Relaxed structures: amorphous Si80Ca20 oxynitride with 44% N

A learned potential made each cell by melting and quenching, and DFT then relaxed it at 0 K.

A cell of the glass, with its volume free (Ca8N26O33Si32), relaxed in r2SCAN+rVV10:
99
Lattice="10.9229 0 0 0 10.9229 0 0 0 10.9229" pbc="T T T"
N 4.562 7.291 0.26
O 7.751 0.427 0.379
Si 5.497 8.779 0.494
O 0.111 5.299 0.6
Si 0.782 9.015 0.65
O 2.48 4.235 0.764
N 4.552 10.159 0.78
N 6.83 5.697 0.887
Si 9.125 1.136 1.023
O 1.416 10.407 1.243
Ca 9.106 6.378 1.281
N 8.68 2.686 1.39
O 1.039 2.09 1.518
N 10.49 8.356 1.514
Si 1.426 5.131 1.649
O 2.151 6.597 1.581
Si 3.702 7.042 1.776
N 6.061 8.701 2.114
N 9.879 0.12 2.163
Si 0.692 0.639 2.234
Si 6.09 5.273 2.363
Si 4.632 9.795 2.444
O 4.566 5.819 2.476
Si 9.708 9.367 2.611
Si 7.953 3.184 2.771
N 6.344 3.705 2.824
N 3.557 8.429 2.787
O 8.487 8.278 2.996
O 1.037 4.56 3.056
O 8.865 4.568 3.281
Si 6.885 8.104 3.394
O 6.956 6.254 3.622
N 1.318 0.59 3.769
N 4.763 10.798 3.797
O 7.94 2.057 4.001
O 10.179 9.59 4.19
Ca 5.34 2.263 4.305
Si 2.957 8.083 4.335
O 2.905 6.471 4.48
O 1.478 8.698 4.481
Si 0.772 10.14 4.542
Si 8.165 5.303 4.557
Ca 1.139 3.207 4.832
N 6.568 8.768 4.864
O 3.805 3.892 5.007
Si 5.238 9.771 5.076
Si 8.404 2.394 5.534
Si 3.398 5.34 5.545
O 8.858 6.325 5.523
O 7.904 4.039 5.629
Ca 8.705 8.497 5.559
N 3.852 8.788 5.639
N 9.971 1.969 5.874
O 0.769 10.616 6.108
O 5.333 10.854 6.343
Ca 2.905 0.473 6.364
O 1.987 5.142 6.447
O 7.261 1.714 6.485
O 4.452 6.211 6.521
Si 10.413 0.571 6.67
O 9.268 10.271 6.872
Si 4.053 7.767 7.038
O 1.903 2.355 7.102
Ca 8.071 5.455 7.725
N 2.592 7.397 7.901
N 5.309 8.59 7.926
Si 5.234 10.342 7.923
Si 2.122 5.724 7.992
N 8.133 7.954 7.957
O 10.828 8.532 7.951
Si 7.132 1.791 8.123
O 0.054 0.75 8.203
Si 9.327 9.125 8.165
O 3.736 10.774 8.296
Si 1.864 3 8.559
O 6.582 3.222 8.55
N 6.498 0.272 8.754
O 8.638 1.819 8.81
N 2.878 4.415 8.776
Si 1.135 7.829 8.793
Si 6.659 7.951 8.781
N 0.689 6.127 8.886
O 6.269 6.373 9.216
Si 9.797 0.77 9.29
N 0.414 3.455 9.532
N 9.076 10.149 9.478
O 9.134 5.177 9.78
Si 10.75 5.022 9.875
N 2.508 2.225 10.047
Si 7.456 10.407 10.004
N 1.452 8.758 10.136
N 6.742 8.875 10.248
Si 3.297 3.877 10.344
Ca 2.908 10.755 10.315
Ca 7.471 3.634 10.573
O 4.817 4.48 10.585
N 10.418 1.238 10.74
Si 5.577 5.98 10.697
Si 0.837 2.32 10.808

A cell of the glass, with its volume free (Ca8N26O33Si32), relaxed in r2SCAN+rVV10:
99
Lattice="10.6239 0 0 0 10.6239 0 0 0 10.6239" pbc="T T T"
N 5.778 1.583 0.098
Si 0.495 8.56 0.072
O 7.719 3.844 0.333
O 4.22 10.077 0.323
O 8.554 6.327 0.431
O 2.065 8.834 0.356
O 10.127 9.788 0.397
Si 1.437 1.684 0.634
O 10.451 1.752 0.694
N 6.765 9.463 0.672
N 1.977 3.299 0.771
Si 5.629 0.079 0.867
Si 9.142 0.761 0.899
Si 6.896 2.609 0.941
O 6.006 5.739 0.853
O 0.062 7.376 1.058
Si 4.918 4.507 1.219
Si 10.018 5.865 1.258
Ca 4.907 7.776 1.291
O 7.937 1.72 1.758
O 1.854 0.709 1.862
Ca 8.5 8.509 1.925
O 5.833 3.341 1.997
N 3.661 5.01 2.213
Si 2.159 4.141 2.325
O 9.348 0.036 2.443
O 5.335 0.348 2.469
N 0.776 5.192 2.534
N 9.082 6.123 2.819
O 3.673 8.837 3.04
Si 1.764 1.149 3.382
N 6.601 7.705 3.438
Si 4.325 10.227 3.512
N 2.153 2.861 3.581
Si 7.609 6.338 3.744
Si 10.42 5.698 3.799
Si 9.423 0.54 3.997
Ca 6.79 2.778 4.024
O 6.795 4.981 3.96
N 3.193 0.644 4.209
N 0.529 0.434 4.34
Ca 4.695 5.346 4.404
N 8.822 1.931 4.704
O 0.182 7.147 4.692
O 8.575 9.913 4.68
O 5.277 9.887 4.813
Si 3.196 2.267 4.877
Ca 2.397 8.093 4.855
Si 5.937 8.348 4.884
O 10.017 4.755 5.045
N 4.594 3.053 5.248
O 8.25 6.791 5.2
O 4.776 7.362 5.488
Si 9.61 7.32 5.86
Si 1.094 0.555 5.97
N 2.321 1.765 6.323
O 6.817 8.784 6.272
Si 8.153 9.757 6.262
Si 9.026 1.986 6.368
O 1.458 9.644 6.489
Si 10.026 4.769 6.693
O 6.119 4.316 6.807
N 9.441 8.76 6.767
N 0.004 1.534 6.928
Si 4.642 3.537 6.888
N 1.07 4.355 6.946
O 3.712 4.949 7.042
N 8.082 0.667 7.088
N 8.831 3.581 7.106
N 2.157 7.098 7.059
Ca 4.468 0.177 7.176
N 9.766 6.357 7.3
Si 1.243 2.708 7.362
Si 2.224 5.514 7.577
Ca 5.525 6.624 7.685
Si 1.83 8.537 7.84
Si 7.348 4.012 7.927
N 4.242 2.421 8.093
Si 9.527 7.831 8.235
N 3.071 9.444 8.506
N 6.804 2.561 8.629
Si 7.456 0.973 8.723
O 6.35 10.299 8.703
N 7.203 5.397 8.838
Ca 10.436 0.305 8.957
O 1.043 2.86 9.014
N 0.397 8.384 8.953
O 8.248 8.345 9.118
O 2.161 5.255 9.222
Si 5.242 2.611 9.423
O 5.636 7.84 9.506
Si 6.771 8.953 9.663
N 8.518 0.78 9.949
O 1.987 0.712 10.04
Si 1.282 4.155 10.062
Si 2.888 9.927 10.075
O 4.735 3.915 10.312
Si 7.368 5.381 10.482
O 10.572 4.904 10.614

A cell of the glass, with its volume free (Ca8N26O33Si32), relaxed in r2SCAN+rVV10:
99
Lattice="10.8021 0 0 0 10.8021 0 0 0 10.8021" pbc="T T T"
N 10.476 2.268 0.048
Si 6.309 8.267 0.037
O 2.851 5.344 0.163
Si 0.003 0.589 0.272
O 2.941 9.482 0.607
N 4.971 7.438 0.721
N 9.714 10.228 0.737
O 4.308 3.335 0.83
N 7.697 8.879 0.786
Si 3.166 2.163 1.068
N 0.277 5.028 1.17
O 1.241 0.46 1.313
Si 10.214 6.53 1.301
Si 10.8 3.264 1.456
Si 1.983 4.931 1.592
N 6.891 3.062 1.7
N 1.823 3.162 1.672
O 8.725 6.187 1.871
Si 8.456 10.004 1.867
Si 2.589 10.454 1.851
N 3.571 0.982 2.203
O 0.166 7.458 2.465
N 7.736 0.49 2.596
Si 8.143 2.122 2.639
N 9.788 2.617 2.668
N 2.579 5.843 2.824
Ca 4.692 6.952 2.844
Si 6.446 3.797 3.169
O 9.162 9.26 3.181
O 2.312 9.584 3.161
Si 8.124 6.417 3.338
Ca 5.475 0.374 3.425
O 7.005 7.591 3.369
O 4.906 4.219 3.479
O 7.318 5.085 3.67
Si 10.253 8.155 3.73
Ca 1.84 1.938 3.787
O 5.108 8.931 3.993
N 7.088 2.51 4.132
Si 2.37 6.267 4.402
O 9.254 6.987 4.37
Si 6.409 8.356 4.723
O 2.867 7.819 4.831
N 0.358 9.118 4.803
Si 2.105 9.363 4.821
Ca 9.075 0.08 4.868
O 0.912 6.183 5.048
Si 4.357 4.01 5.07
O 2.498 0.204 5.209
N 3.583 2.546 5.194
O 3.507 5.417 5.311
N 7.243 9.538 5.618
O 4.914 0.087 5.742
O 6.312 6.996 5.739
Si 7.024 2.893 5.802
N 5.827 4.157 5.992
Si 3.639 1.124 6.107
O 8.461 3.383 6.327
O 10.05 5.192 6.535
Si 6.355 10.687 6.491
Si 0.384 6.305 6.615
Si 0.23 9.121 6.565
O 1.915 9.204 6.739
N 6.841 1.509 6.768
Si 6.158 5.658 6.762
N 10.151 10.524 6.945
Ca 3.399 7.273 7.194
N 10.422 7.702 7.164
Si 8.962 4.465 7.407
Ca 8.129 8.01 7.507
O 1.642 5.97 7.564
N 3.635 1.18 7.777
N 7.593 5.438 7.838
N 5.177 6.182 8.022
O 6.559 10.385 8.114
Si 6.971 1.178 8.504
Si 9.717 10.744 8.523
O 9.851 3.751 8.582
Ca 2.437 10.335 8.87
N 8.654 1.239 8.969
Si 4.145 2.079 9.077
O 3.727 3.678 9.096
Si 6.407 5.879 9.128
O 9.019 9.355 9.115
O 2.992 8.059 9.378
O 0.304 0.122 9.486
N 5.905 2.049 9.58
Ca 1.201 6.524 9.61
Si 9.317 2.671 9.671
O 7.054 7.291 9.697
O 5.273 9.378 10.09
O 3.166 1.484 10.335
O 8.091 3.494 10.293
Si 4.164 4.49 10.439
N 5.849 4.816 10.37
Si 3.973 8.465 10.622
N 10.148 7.417 10.687
Si 9.214 8.799 10.659
Si 6.566 3.279 10.8

A cell of the glass, with its volume free (Ca8N26O33Si32), relaxed in r2SCAN+rVV10:
99
Lattice="10.7007 0 0 0 10.7007 0 0 0 10.7007" pbc="T T T"
Ca 6.105 0.799 0.059
N 8.199 5.356 0.144
O 2.333 9.535 0.168
O 4.024 1.581 0.255
Si 9.991 5.172 0.358
N 2.543 5.637 0.603
Si 9.045 10.128 0.589
Si 10.471 2.221 0.948
O 10.397 9.263 0.96
O 10.577 6.489 1.11
N 9.185 1.055 1.182
O 7.013 7.43 1.186
Ca 4.317 7.239 1.256
N 10.329 3.88 1.354
Si 1.277 9.213 1.374
O 7.72 9.814 1.491
Si 7.396 5.893 1.599
Si 1.408 6.243 1.689
Ca 3.342 3.028 1.811
O 5.898 5.296 2.014
O 1.854 7.813 2.015
O 6.342 1.161 2.262
Si 7.911 1.495 2.348
N 0.9 2.189 2.346
Si 6.884 8.701 2.319
O 5.31 9.021 2.334
O 8.116 3.096 2.422
O 1.299 10.198 2.646
N 8.307 5.764 3.014
Si 0.432 3.787 3.111
N 1.378 5.279 3.069
Si 1.608 0.975 3.32
O 3.169 1.249 3.282
Si 8.326 4.143 3.619
N 3.946 4.33 3.624
Si 5.435 4.978 3.628
N 7.721 8.418 3.704
Ca 4.896 0.085 3.813
O 8.401 0.829 3.801
Si 8.232 6.97 4.248
Ca 9.878 9.493 4.245
N 9.836 3.835 4.315
N 6.713 4.027 4.321
Si 2.518 4.851 4.337
O 5.356 6.524 4.315
O 0.734 0.761 4.709
N 1.517 3.612 4.896
O 9.724 7.237 5.031
Si 7.969 0.843 5.381
Si 4.433 7.109 5.527
O 4.28 8.732 5.501
N 6.189 1.269 5.633
Si 6.748 2.959 5.584
N 2.936 6.102 5.557
O 7.696 6.234 5.671
Si 0.116 3.8 5.805
N 8.443 2.378 6.027
O 0.631 9.218 6.016
O 8.493 10.189 5.969
Si 1.274 0.012 6.093
N 2.91 0.197 6.214
Si 9.125 6.491 6.428
N 10.198 5.21 6.77
Si 3.846 9.716 6.826
N 6.559 3.564 7.122
Si 3.478 5.583 7.11
N 4.773 6.762 7.187
O 0.279 0.64 7.337
O 3.99 4.09 7.268
Si 5.814 1.014 7.384
Ca 1.001 7.513 7.409
N 0.466 3.112 7.528
O 5.327 10.177 7.466
Si 7.954 2.66 7.64
O 9.043 7.411 7.752
Ca 9.457 9.732 7.867
O 7.319 1.186 8.159
Si 5.276 3.652 8.162
N 3.192 8.875 8.224
Si 10.24 4.328 8.273
Si 0.798 1.712 8.484
N 4.833 2.002 8.455
N 2.74 6.098 8.578
Si 4.022 7.409 8.621
N 8.683 3.705 8.756
O 0.668 9.164 8.92
N 2.229 0.86 9.002
Si 2.082 9.826 9.244
O 5.955 4.574 9.363
Si 3.436 1.942 9.518
Ca 7.38 7.557 9.496
O 2.714 3.473 9.626
N 0.284 5.065 9.609
Si 2.08 5.039 9.822
O 5.031 7.546 9.852
O 8.455 9.677 9.853
O 0.113 1.936 10.011
Si 7.451 4.026 9.986
O 7.09 2.688 10.693

A cell of the glass, with its volume free (Ca8N26O33Si32), relaxed in r2SCAN+rVV10:
99
Lattice="10.8571 0 0 0 10.8571 0 0 0 10.8571" pbc="T T T"
N 9.278 10.717 0.077
O 1.046 9.931 0.342
O 4.627 8.267 0.444
N 3.284 1.741 0.614
O 10.299 3.756 0.747
N 6.447 1.409 0.86
Si 6.417 3.099 0.929
Si 10.701 0.044 0.953
N 0.603 1.551 0.986
Ca 3.334 10.002 1.056
O 3.499 5.951 1.182
O 1.673 7.713 1.222
Si 7.742 6.75 1.383
N 8.371 8.428 1.441
Si 4.702 7.15 1.571
O 7.774 3.607 1.707
O 0.532 5.614 1.75
Si 2.029 6.238 1.848
N 6.173 6.485 1.839
Si 2.104 1.721 1.852
O 5.185 3.637 1.91
Si 0.105 4.046 2.219
Si 6.306 0.704 2.356
O 10.258 10.171 2.438
O 5.31 10.227 2.463
Si 8.688 9.671 2.586
N 1.716 3.348 2.668
O 8.487 5.994 2.747
N 2.297 0.37 2.771
O 7.71 0.046 2.921
Si 8.324 4.318 3.045
Ca 10.629 7.6 3.106
N 4.211 7.806 3.216
Si 5.416 3.304 3.473
N 9.87 3.825 3.482
N 2.247 5.98 3.539
O 5.72 1.702 3.557
Si 4.902 9.3 3.747
Si 2.485 4.287 3.99
N 1.595 8.687 4.019
N 6.862 4.096 4.131
Ca 6.258 6.47 4.124
O 8.78 8.814 4.061
Si 2.225 10.269 4.105
O 4.097 3.937 4.16
Si 2.736 7.482 4.234
O 6.24 8.874 4.595
O 3.815 10.004 4.68
Ca 0.26 2.403 4.951
O 1.606 0.4 5.279
Si 7.709 8.997 5.29
O 1.815 3.924 5.4
O 7.902 2.162 5.756
Si 7.15 3.612 5.778
O 2.999 7.11 5.803
O 7.943 10.36 6.039
O 5.371 6.234 6.226
O 7.763 7.639 6.189
N 8.177 4.856 6.379
O 3.818 1.275 6.611
Si 2.306 0.596 6.761
Si 7.761 0.913 6.833
N 5.698 3.486 6.772
Si 4.043 6.992 7.013
Si 7.832 6.375 7.213
O 10.391 3.497 7.329
Si 5.414 5.033 7.436
O 2.273 9.975 7.411
N 1.202 1.624 7.465
O 9.217 1.052 7.615
Si 5.052 1.947 7.556
Ca 2.214 3.717 7.707
Si 9.224 4.542 7.734
N 6.453 1.012 7.849
O 3.856 5.462 7.875
Si 10.554 1.918 7.983
N 4.312 8.265 7.982
N 9.338 6.237 8.102
N 6.62 5.832 8.379
Si 3.117 9.277 8.608
N 4.111 2.454 8.889
O 8.42 3.891 9.001
N 8.068 8.482 9.403
O 2.067 8.299 9.467
Ca 5.838 9.02 9.511
O 10.278 2.11 9.56
Si 9.075 7.093 9.581
N 3.795 10.48 9.617
Ca 7.955 1.521 9.841
Si 7.295 4.935 9.762
Si 3.688 1.243 9.952
O 1.554 3.64 9.981
N 6.172 3.907 10.362
N 10.317 7.926 10.417
Si 0.37 2.807 10.683
N 8.216 6.051 10.713
Si 1.023 8.383 10.682
Si 8.954 9.11 10.695
Ca 3.782 3.998 10.755

A cell of the glass, with its volume free (Ca8N26O33Si32), relaxed in r2SCAN+rVV10:
99
Lattice="10.7484 0 0 0 10.7484 0 0 0 10.7484" pbc="T T T"
Si 7.38 0.514 0.022
O 8.449 1.729 0.244
N 6.913 7.562 0.384
Ca 3.828 9.928 0.394
O 0.164 2.821 0.485
Si 3.859 3.138 0.521
N 9.787 7.613 0.488
Si 8.375 8.449 0.65
Si 10.042 1.444 0.7
Si 1.906 5.559 0.694
N 3.398 1.552 0.844
N 5.099 5.814 0.806
O 7.822 4.928 1.108
N 5.547 3.184 1.214
O 2.73 4.186 1.211
Si 6.218 4.702 1.399
N 6.377 0.327 1.463
Si 5.801 7.156 1.621
Si 10.605 7.242 1.883
N 1.143 6.182 2.021
N 10.093 0.707 2.18
Si 5.932 1.823 2.201
O 7.948 9.011 2.191
N 5.182 8.531 2.331
Si 3.087 1.265 2.474
Si 8.256 5.504 2.63
Si 6.457 9.661 2.578
O 2.677 10.338 2.556
O 0.327 8.657 2.683
N 6.458 5.814 2.899
O 9.319 6.685 2.884
O 1.733 1.987 3.131
O 8.99 4.126 3.122
N 4.574 1.702 3.297
Ca 0.887 4.211 3.346
Si 0.304 1.175 3.421
Si 1.595 9.377 3.449
N 7.033 2.315 3.546
Ca 9.28 9.652 3.898
Si 8.593 2.861 4.071
N 6.577 9.921 4.238
O 10.11 2.241 4.257
O 2.36 8.282 4.314
N 0.751 10.566 4.4
Si 5.577 2.461 4.516
Si 6.097 5.57 4.709
O 2.569 4.493 4.791
Ca 4.456 8.728 4.754
O 7.776 5.745 4.872
N 5.259 4.079 5.005
O 10.477 5.161 5.173
O 3.096 0.455 5.519
Si 6.726 0.15 5.562
O 8.433 3.455 5.611
Ca 1.592 6.429 5.612
O 8.357 0.63 5.68
Si 9.013 5.031 5.786
N 5.429 6.702 5.782
Si 1.486 0.21 5.937
N 5.63 1.406 5.859
Si 3.695 4.141 5.858
N 9.568 9.032 6.347
O 0.824 1.495 6.533
Ca 7.671 7.5 6.538
Si 4.093 1.172 6.62
Si 8.628 10.273 6.927
N 3.595 2.763 6.953
N 1.584 9.629 7.016
O 3.724 8.065 7.138
N 6.888 9.995 7.077
Ca 9.802 2.41 7.211
N 3.462 5.213 7.241
O 8.723 5.618 7.208
Si 4.511 6.603 7.263
Si 0.19 8.648 7.349
O 0.529 7.092 7.383
N 4.251 10.697 7.81
Si 3.016 9.362 7.976
O 9.188 0.353 8.208
Si 3.171 3.752 8.304
Si 5.837 10.373 8.415
O 7.795 7.641 8.672
O 1.725 3.252 8.888
O 9.888 3.743 8.914
N 5.251 6.522 8.85
O 10.46 8.941 8.902
Ca 9.787 6.319 9.096
O 6.417 0.78 9.446
O 5.637 9.091 9.398
Si 6.444 7.632 9.49
O 2.753 9.128 9.5
Si 9.75 10.218 9.529
N 4.118 3.975 9.721
Si 0.418 3.648 9.827
Si 4.337 5.683 10.044
O 10.72 0.497 10.276
O 0.743 5.156 10.342
O 2.911 6.386 10.43
N 8.358 9.893 10.46
